Relaxed structures from a DFT study of Cu on Rh's site at the 1/2⟨110⟩ 60° dislocation in Rh (Fm-3m)

They can include metastable forms and reference structures, such as a clean host or a free molecule. Learned potentials proposed many of the starting structures, and made any amorphous part.

The defect in the dipole's cell (CuRh629), relaxed in PBEsol with the first 423 atoms held:
630
Lattice="40.6923 0 -0.6684 1.2043 26.2167 0.6924 0 0 8.0214" pbc="T T T"
Rh 19.523 1.009 -0.283
Rh 39.639 9.877 -0.299
Rh 25.884 3.016 -0.175
Rh 21.156 3.115 -0.21
Rh 22.783 5.244 -0.15
Rh 38.204 7.618 -0.202
Rh 35.098 9.699 -0.171
Rh 36.579 11.949 -0.233
Rh 33.828 0.95 -0.06
Rh 30.61 3.037 -0.112
Rh 35.337 3.162 -0.056
Rh 27.461 5.187 -0.125
Rh 32.133 5.243 -0.098
Rh 36.815 5.379 -0.078
Rh 24.398 7.395 -0.107
Rh 29.011 7.377 -0.102
Rh 19.806 7.525 -0.113
Rh 33.62 7.463 -0.122
Rh 38.6 1.124 0.007
Rh 40.088 3.338 0.003
Rh 2.021 7.829 0.24
Rh 0.868 5.543 0.703
Rh 38.303 25.131 0.701
Rh 2.701 1.299 0.774
Rh 40.088 20.876 0.786
Rh 41.566 23.092 0.764
Rh 7.524 1.367 0.937
Rh 4.237 3.482 0.891
Rh 40.325 14.306 0.942
Rh 38.699 18.637 0.91
Rh 17.13 1.117 1.041
Rh 12.33 1.321 1.006
Rh 9.119 3.534 1.036
Rh 40.47 7.722 1.049
Rh 38.845 12.043 1.031
Rh 23.523 3.05 1.142
Rh 18.78 3.206 1.115
Rh 13.991 3.427 1.091
Rh 5.761 5.64 1.101
Rh 37.373 9.78 1.11
Rh 28.246 3.013 1.191
Rh 25.124 5.201 1.198
Rh 29.797 5.202 1.227
Rh 20.435 5.313 1.179
Rh 34.471 5.305 1.249
Rh 15.682 5.508 1.171
Rh 10.679 5.668 1.161
Rh 22.096 7.448 1.227
Rh 26.704 7.371 1.234
Rh 31.317 7.41 1.23
Rh 35.918 7.533 1.186
Rh 17.535 7.624 1.223
Rh 13.092 7.872 1.235
Rh 36.211 1.033 1.312
Rh 32.972 3.09 1.255
Rh 37.709 3.246 1.306
Rh 39.172 5.462 1.281
Rh 8.712 7.89 1.279
Rh 19.139 9.757 1.275
Rh 14.644 9.988 1.295
Rh 10.167 10.113 1.344
Rh 16.198 12.118 1.341
Rh 4.257 7.856 1.431
Rh 5.706 10.07 1.444
Rh 7.198 12.293 1.428
Rh 11.697 12.292 1.371
Rh 13.247 14.443 1.402
Rh 8.709 14.504 1.432
Rh 14.805 16.59 1.442
Rh 2.382 25.305 1.436
Rh 2.685 12.212 1.54
Rh 4.172 14.444 1.496
Rh 1.112 16.556 1.548
Rh 5.676 16.668 1.478
Rh 10.244 16.691 1.451
Rh 16.405 18.732 1.489
Rh 2.59 18.792 1.498
Rh 7.199 18.879 1.478
Rh 11.812 18.861 1.483
Rh 4.077 21.012 1.474
Rh 13.427 21.012 1.526
Rh 8.749 21.069 1.501
Rh 5.6 23.218 1.488
Rh 7.151 25.407 1.544
Rh 1.209 9.975 1.613
Rh 15.054 23.141 1.586
Rh 10.326 23.24 1.551
Rh 11.919 25.398 1.622
Rh 16.687 25.248 1.658
Rh 35.906 25.035 1.999
Rh 0.304 1.219 2.051
Rh 1.797 3.434 2.077
Rh 39.194 23.009 2.075
Rh 40.692 25.222 2.07
Rh 5.11 1.342 2.204
Rh 40.986 18.722 2.196
Rh 9.931 1.367 2.315
Rh 6.673 3.512 2.323
Rh 3.327 5.594 2.303
Rh 41.111 12.137 2.288
Rh 39.531 16.474 2.272
Rh 19.523 1.009 2.391
Rh 14.732 1.227 2.363
Rh 16.392 3.313 2.441
Rh 11.568 3.517 2.406
Rh 39.639 9.877 2.374
Rh 36.579 11.949 2.441
Rh 38.059 14.212 2.351
Rh 25.884 3.016 2.499
Rh 21.156 3.115 2.464
Rh 22.783 5.244 2.524
Rh 27.461 5.187 2.549
Rh 18.073 5.403 2.511
Rh 13.223 5.612 2.504
Rh 8.193 5.663 2.482
Rh 38.204 7.618 2.472
Rh 35.098 9.699 2.502
Rh 33.828 0.95 2.613
Rh 30.61 3.037 2.562
Rh 35.337 3.162 2.617
Rh 32.133 5.243 2.576
Rh 36.815 5.379 2.596
Rh 24.398 7.395 2.567
Rh 29.011 7.377 2.572
Rh 19.806 7.525 2.561
Rh 33.62 7.463 2.552
Rh 15.296 7.746 2.563
Rh 10.905 7.923 2.589
Rh 16.886 9.868 2.619
Rh 38.6 1.124 2.681
Rh 40.088 3.338 2.677
Rh 6.492 7.859 2.666
Rh 7.936 10.096 2.723
Rh 12.404 10.082 2.652
Rh 18.446 12.002 2.666
Rh 13.949 12.223 2.691
Rh 9.446 12.31 2.731
Rh 15.511 14.36 2.73
Rh 4.946 12.263 2.812
Rh 6.442 14.485 2.795
Rh 10.978 14.492 2.751
Rh 3.393 16.621 2.843
Rh 7.96 16.694 2.798
Rh 12.528 16.655 2.783
Rh 4.893 18.845 2.82
Rh 14.114 18.809 2.823
Rh 9.506 18.885 2.816
Rh 1.739 20.95 2.801
Rh 6.413 21.054 2.822
Rh 3.238 23.165 2.794
Rh 4.764 25.371 2.82
Rh 2.021 7.829 2.913
Rh 3.464 10.04 2.855
Rh 1.901 14.385 2.884
Rh 15.775 20.943 2.871
Rh 11.086 21.055 2.852
Rh 17.43 23.051 2.935
Rh 7.963 23.243 2.859
Rh 12.687 23.206 2.908
Rh 9.538 25.418 2.928
Rh 19.08 25.14 3.009
Rh 14.3 25.339 2.979
Rh 2.701 1.299 3.447
Rh 0.868 5.543 3.376
Rh 41.566 23.092 3.438
Rh 38.303 25.131 3.375
Rh 40.088 20.876 3.459
Rh 7.524 1.367 3.611
Rh 4.237 3.482 3.565
Rh 40.325 14.306 3.616
Rh 38.699 18.637 3.584
Rh 17.13 1.117 3.714
Rh 12.33 1.321 3.679
Rh 9.119 3.534 3.71
Rh 40.47 7.722 3.722
Rh 38.845 12.043 3.705
Rh 23.523 3.05 3.816
Rh 18.78 3.206 3.788
Rh 13.991 3.427 3.765
Rh 15.682 5.508 3.845
Rh 5.761 5.64 3.775
Rh 10.679 5.668 3.835
Rh 37.373 9.78 3.784
Rh 28.247 3.013 3.864
Rh 32.972 3.09 3.929
Rh 25.124 5.201 3.871
Rh 29.797 5.202 3.901
Rh 20.435 5.313 3.852
Rh 34.471 5.305 3.923
Rh 22.096 7.448 3.901
Rh 26.704 7.371 3.908
Rh 31.317 7.41 3.904
Rh 35.918 7.533 3.86
Rh 17.535 7.624 3.897
Rh 13.092 7.872 3.909
Rh 19.139 9.757 3.949
Rh 36.211 1.033 3.985
Rh 37.709 3.246 3.98
Rh 39.172 5.462 3.955
Rh 8.712 7.89 3.953
Rh 14.644 9.988 3.969
Rh 10.167 10.113 4.018
Rh 16.198 12.118 4.015
Rh 11.697 12.292 4.044
Rh 4.257 7.856 4.105
Rh 5.706 10.07 4.117
Rh 7.198 12.293 4.102
Rh 13.247 14.443 4.076
Rh 8.709 14.504 4.106
Rh 14.805 16.59 4.116
Rh 10.244 16.691 4.125
Rh 4.077 21.012 4.148
Rh 2.382 25.305 4.11
Rh 2.685 12.212 4.213
Rh 4.172 14.444 4.17
Rh 1.112 16.556 4.222
Rh 5.676 16.668 4.152
Rh 16.405 18.732 4.162
Rh 2.59 18.792 4.172
Rh 7.199 18.879 4.152
Rh 11.812 18.861 4.156
Rh 13.427 21.012 4.2
Rh 8.749 21.069 4.175
Rh 5.6 23.218 4.161
Rh 10.326 23.24 4.225
Rh 7.151 25.407 4.217
Rh 1.209 9.975 4.286
Rh 15.054 23.141 4.26
Rh 16.687 25.248 4.332
Rh 11.919 25.398 4.295
Rh 0.304 1.219 4.725
Rh 39.194 23.009 4.749
Rh 35.906 25.035 4.672
Rh 40.692 25.222 4.744
Rh 1.797 3.434 4.751
Rh 5.11 1.342 4.877
Rh 39.531 16.474 4.946
Rh 40.986 18.722 4.87
Rh 14.732 1.227 5.036
Rh 9.931 1.367 4.989
Rh 6.672 3.512 4.996
Rh 3.327 5.594 4.977
Rh 39.639 9.877 5.048
Rh 41.111 12.137 4.962
Rh 38.059 14.212 5.025
Rh 19.523 1.009 5.065
Rh 21.156 3.115 5.138
Rh 16.392 3.313 5.115
Rh 11.568 3.517 5.079
Rh 38.204 7.618 5.146
Rh 36.579 11.949 5.114
Rh 25.884 3.016 5.173
Rh 30.61 3.037 5.236
Rh 22.783 5.244 5.198
Rh 27.461 5.187 5.223
Rh 32.133 5.243 5.25
Rh 18.073 5.403 5.184
Rh 13.223 5.612 5.177
Rh 8.193 5.663 5.156
Rh 24.398 7.395 5.241
Rh 29.011 7.377 5.246
Rh 19.806 7.525 5.234
Rh 33.62 7.463 5.226
Rh 15.296 7.746 5.237
Rh 35.098 9.699 5.176
Rh 33.828 0.95 5.287
Rh 35.337 3.162 5.291
Rh 40.088 3.338 5.35
Rh 36.815 5.379 5.27
Rh 6.492 7.859 5.34
Rh 10.905 7.923 5.263
Rh 16.886 9.868 5.293
Rh 12.404 10.082 5.325
Rh 18.446 12.002 5.34
Rh 38.6 1.124 5.354
Rh 7.936 10.096 5.397
Rh 13.949 12.223 5.365
Rh 9.446 12.31 5.404
Rh 15.511 14.36 5.403
Rh 10.978 14.492 5.425
Rh 3.464 10.04 5.529
Rh 4.946 12.263 5.486
Rh 6.442 14.485 5.469
Rh 3.393 16.621 5.517
Rh 7.96 16.694 5.472
Rh 12.528 16.655 5.456
Rh 4.893 18.845 5.494
Rh 14.114 18.809 5.497
Rh 9.506 18.885 5.49
Rh 1.739 20.95 5.475
Rh 15.775 20.943 5.544
Rh 6.413 21.054 5.496
Rh 11.086 21.055 5.526
Rh 3.238 23.165 5.468
Rh 7.963 23.243 5.533
Rh 4.764 25.371 5.494
Rh 2.021 7.829 5.587
Rh 1.901 14.385 5.557
Rh 17.43 23.051 5.608
Rh 12.687 23.206 5.582
Rh 9.538 25.418 5.602
Rh 19.08 25.14 5.682
Rh 14.3 25.339 5.653
Rh 0.868 5.543 6.05
Rh 38.303 25.131 6.049
Rh 2.701 1.299 6.121
Rh 40.088 20.876 6.133
Rh 41.566 23.092 6.112
Rh 4.237 3.482 6.239
Rh 7.524 1.367 6.284
Rh 40.325 14.306 6.29
Rh 38.699 18.637 6.258
Rh 17.13 1.117 6.388
Rh 12.33 1.321 6.353
Rh 13.991 3.427 6.438
Rh 9.119 3.534 6.383
Rh 5.761 5.64 6.449
Rh 40.47 7.722 6.396
Rh 38.845 12.043 6.378
Rh 23.523 3.05 6.489
Rh 28.247 3.013 6.538
Rh 18.78 3.206 6.462
Rh 25.124 5.201 6.545
Rh 20.435 5.313 6.526
Rh 15.682 5.508 6.518
Rh 10.679 5.668 6.509
Rh 35.918 7.533 6.533
Rh 37.373 9.78 6.457
Rh 32.972 3.09 6.603
Rh 29.797 5.202 6.575
Rh 34.471 5.305 6.596
Rh 39.172 5.462 6.629
Rh 22.096 7.448 6.574
Rh 26.704 7.371 6.581
Rh 31.317 7.41 6.577
Rh 17.535 7.624 6.571
Rh 8.712 7.89 6.627
Rh 13.092 7.872 6.583
Rh 19.139 9.757 6.622
Rh 14.644 9.988 6.643
Rh 36.211 1.033 6.659
Rh 37.709 3.246 6.654
Rh 10.167 10.113 6.691
Rh 16.198 12.118 6.689
Rh 11.697 12.292 6.718
Rh 4.257 7.856 6.778
Rh 5.706 10.071 6.791
Rh 7.198 12.293 6.775
Rh 4.172 14.444 6.843
Rh 13.247 14.443 6.75
Rh 8.709 14.504 6.78
Rh 14.805 16.59 6.79
Rh 5.676 16.668 6.826
Rh 10.244 16.691 6.799
Rh 16.405 18.732 6.836
Rh 2.59 18.792 6.846
Rh 7.199 18.879 6.826
Rh 11.812 18.861 6.83
Rh 4.077 21.012 6.821
Rh 8.749 21.069 6.848
Rh 5.6 23.218 6.835
Rh 2.382 25.305 6.784
Rh 2.685 12.212 6.887
Rh 1.112 16.556 6.895
Rh 13.427 21.012 6.874
Rh 15.054 23.141 6.934
Rh 10.326 23.24 6.898
Rh 7.151 25.407 6.891
Rh 1.209 9.975 6.96
Rh 16.687 25.248 7.006
Rh 11.919 25.398 6.969
Rh 35.906 25.035 7.346
Rh 0.304 1.219 7.398
Rh 1.797 3.434 7.424
Rh 39.194 23.009 7.422
Rh 40.692 25.222 7.417
Rh 40.986 18.722 7.544
Rh 5.11 1.342 7.551
Rh 41.111 12.137 7.635
Rh 39.531 16.474 7.62
Rh 14.732 1.227 7.71
Rh 9.931 1.367 7.662
Rh 6.672 3.512 7.67
Rh 3.327 5.594 7.651
Rh 38.059 14.212 7.698
Rh 16.392 3.313 7.788
Rh 11.568 3.517 7.753
Rh 8.193 5.663 7.829
Rh 18.073 5.403 7.858
Rh 13.223 5.612 7.851
Rh 15.296 7.746 7.911
Rh 10.905 7.924 7.936
Rh 6.492 7.859 8.014
Rh 16.886 9.868 7.967
Rh 12.404 10.082 7.999
Rh 18.446 12.002 8.014
Rh 13.949 12.223 8.038
Rh 7.936 10.096 8.07
Rh 9.446 12.31 8.078
Rh 15.511 14.36 8.078
Rh 6.442 14.485 8.143
Rh 10.978 14.492 8.1
Rh 7.96 16.694 8.146
Rh 12.528 16.655 8.131
Rh 1.739 20.95 8.149
Rh 3.238 23.165 8.142
Rh 3.464 10.04 8.202
Rh 4.946 12.263 8.16
Rh 1.901 14.385 8.232
Rh 3.393 16.621 8.191
Rh 4.893 18.845 8.168
Rh 14.114 18.809 8.171
Rh 9.506 18.885 8.164
Rh 15.775 20.943 8.219
Rh 6.413 21.054 8.171
Rh 11.086 21.055 8.2
Rh 7.963 23.243 8.207
Rh 4.764 25.371 8.168
Rh 17.43 23.051 8.283
Rh 12.687 23.206 8.256
Rh 14.3 25.339 8.327
Rh 9.538 25.418 8.276
Rh 19.08 25.14 8.357
Rh 29.055 0.846 -0.168
Rh 24.291 0.857 -0.245
Rh 33.527 14.043 -0.164
Rh 25.966 9.563 -0.076
Rh 30.535 9.585 -0.103
Rh 21.406 9.668 -0.067
Rh 27.502 11.749 -0.057
Rh 32.039 11.811 -0.121
Rh 29.015 13.958 -0.053
Rh 22.967 11.82 -0.026
Rh 24.516 13.961 0.005
Rh 26.054 16.116 0.031
Cu 27.515 18.348 0.101
Rh 23.152 18.394 0.139
Rh 25.504 20.58 0.218
Rh 30.439 20.61 0.275
Rh 27.081 22.704 0.339
Rh 22.216 22.833 0.284
Rh 23.878 24.936 0.37
Rh 28.678 24.884 0.439
Rh 31.968 22.769 0.485
Rh 33.507 24.954 0.603
Rh 35.342 20.712 0.677
Rh 36.814 22.917 0.706
Rh 37.263 16.378 1.008
Rh 26.671 0.836 1.122
Rh 21.91 0.918 1.07
Rh 35.793 14.118 1.094
Rh 34.185 18.427 1.136
Rh 31.444 0.883 1.229
Rh 32.818 9.634 1.206
Rh 34.31 11.871 1.166
Rh 31.266 13.992 1.236
Rh 32.743 16.215 1.193
Rh 23.682 9.601 1.266
Rh 28.251 9.559 1.251
Rh 25.233 11.758 1.299
Rh 29.77 11.766 1.253
Rh 20.701 11.899 1.319
Rh 26.768 13.938 1.319
Rh 28.269 16.152 1.321
Rh 22.265 14.038 1.36
Rh 17.767 14.257 1.384
Rh 23.819 16.178 1.397
Rh 19.332 16.393 1.431
Rh 29.696 18.392 1.364
Rh 25.35 18.326 1.454
Rh 20.931 18.516 1.485
Rh 22.965 20.648 1.548
Rh 18.135 20.853 1.54
Rh 28.005 20.582 1.568
Rh 24.636 22.737 1.644
Rh 19.817 22.945 1.609
Rh 32.879 20.662 1.748
Rh 29.53 22.741 1.727
Rh 26.276 24.885 1.736
Rh 21.477 25.031 1.687
Rh 31.095 24.909 1.845
Rh 34.411 22.82 1.975
Rh 37.729 20.792 2.102
Rh 36.43 18.532 2.333
Rh 24.29 0.857 2.429
Rh 35.001 16.281 2.437
Rh 29.057 0.847 2.506
Rh 33.527 14.043 2.509
Rh 25.966 9.563 2.598
Rh 30.535 9.587 2.572
Rh 21.406 9.668 2.607
Rh 27.502 11.744 2.616
Rh 22.964 11.814 2.648
Rh 32.039 11.811 2.553
Rh 29.016 13.959 2.618
Rh 30.501 16.188 2.604
Rh 31.942 18.399 2.609
Rh 24.516 13.963 2.679
Rh 20.016 14.142 2.709
Rh 26.053 16.138 2.703
Rh 21.576 16.272 2.754
Rh 17.076 16.501 2.776
Rh 23.145 18.387 2.801
Rh 27.504 18.36 2.786
Rh 18.687 18.634 2.827
Rh 25.509 20.581 2.892
Rh 30.436 20.613 2.947
Rh 20.519 20.75 2.88
Rh 27.085 22.71 3.014
Rh 22.216 22.832 2.959
Rh 23.878 24.936 3.044
Rh 28.681 24.885 3.113
Rh 31.968 22.771 3.158
Rh 33.507 24.954 3.277
Rh 35.338 20.709 3.351
Rh 36.812 22.916 3.38
Rh 21.91 0.918 3.744
Rh 37.262 16.378 3.682
Rh 26.671 0.836 3.796
Rh 34.31 11.871 3.839
Rh 35.793 14.118 3.768
Rh 34.172 18.428 3.813
Rh 31.445 0.883 3.903
Rh 23.682 9.6 3.94
Rh 28.252 9.559 3.925
Rh 32.818 9.634 3.88
Rh 29.767 11.779 3.926
Rh 31.268 13.993 3.909
Rh 32.745 16.214 3.866
Rh 25.233 11.761 3.972
Rh 20.701 11.898 3.994
Rh 26.767 13.937 3.993
Rh 22.265 14.036 4.033
Rh 28.281 16.151 3.997
Rh 17.768 14.257 4.058
Rh 23.814 16.174 4.073
Rh 19.333 16.395 4.105
Rh 25.316 18.325 4.137
Rh 29.723 18.394 4.052
Rh 20.948 18.517 4.16
Rh 22.972 20.645 4.219
Rh 18.135 20.853 4.213
Rh 28.008 20.587 4.257
Rh 24.633 22.738 4.317
Rh 19.816 22.945 4.282
Rh 32.875 20.662 4.42
Rh 29.532 22.74 4.4
Rh 26.278 24.882 4.41
Rh 21.477 25.031 4.36
Rh 31.096 24.911 4.52
Rh 34.409 22.819 4.649
Rh 37.729 20.792 4.775
Rh 36.429 18.534 5.005
Rh 24.291 0.857 5.103
Rh 35 16.281 5.11
Rh 29.057 0.847 5.179
Rh 30.535 9.587 5.244
Rh 32.039 11.811 5.226
Rh 33.526 14.043 5.184
Rh 25.966 9.563 5.272
Rh 21.406 9.668 5.281
Rh 27.502 11.745 5.291
Rh 22.964 11.814 5.32
Rh 29.017 13.957 5.294
Rh 30.505 16.186 5.278
Rh 31.946 18.401 5.299
Rh 24.516 13.962 5.353
Rh 20.016 14.143 5.383
Rh 26.052 16.138 5.383
Rh 21.576 16.274 5.43
Rh 17.076 16.501 5.449
Rh 27.51 18.344 5.427
Rh 23.148 18.391 5.503
Rh 18.686 18.634 5.5
Rh 25.504 20.584 5.562
Rh 30.425 20.61 5.624
Rh 20.521 20.75 5.552
Rh 22.216 22.833 5.632
Rh 27.086 22.712 5.69
Rh 23.878 24.937 5.717
Rh 31.963 22.768 5.832
Rh 28.68 24.883 5.787
Rh 35.341 20.712 6.025
Rh 33.505 24.953 5.951
Rh 36.813 22.917 6.053
Rh 21.91 0.918 6.418
Rh 35.793 14.118 6.441
Rh 37.262 16.378 6.355
Rh 26.671 0.836 6.469
Rh 34.31 11.871 6.513
Rh 32.745 16.215 6.541
Rh 34.186 18.427 6.485
Rh 31.442 0.881 6.577
Rh 23.682 9.601 6.615
Rh 28.251 9.56 6.599
Rh 32.818 9.635 6.553
Rh 25.233 11.759 6.644
Rh 29.77 11.767 6.601
Rh 31.266 13.992 6.584
Rh 20.702 11.899 6.668
Rh 26.768 13.938 6.665
Rh 22.265 14.039 6.706
Rh 17.767 14.257 6.731
Rh 23.819 16.178 6.748
Rh 28.277 16.151 6.671
Rh 29.702 18.394 6.742
Rh 19.332 16.393 6.779
Rh 25.361 18.325 6.822
Rh 20.93 18.516 6.835
Rh 22.969 20.65 6.894
Rh 27.974 20.566 6.941
Rh 18.135 20.853 6.887
Rh 24.635 22.74 6.991
Rh 19.816 22.944 6.956
Rh 21.477 25.031 7.034
Rh 32.877 20.66 7.094
Rh 29.521 22.734 7.074
Rh 26.276 24.885 7.084
Rh 31.091 24.906 7.194
Rh 34.41 22.82 7.322
Rh 37.73 20.792 7.449
Rh 36.431 18.533 7.681
Rh 35.001 16.28 7.784
Rh 30.498 16.186 7.953
Rh 31.945 18.401 7.967
Rh 20.017 14.143 8.057
Rh 21.579 16.276 8.103
Rh 17.075 16.5 8.123
Rh 18.683 18.634 8.174
Rh 20.521 20.751 8.227
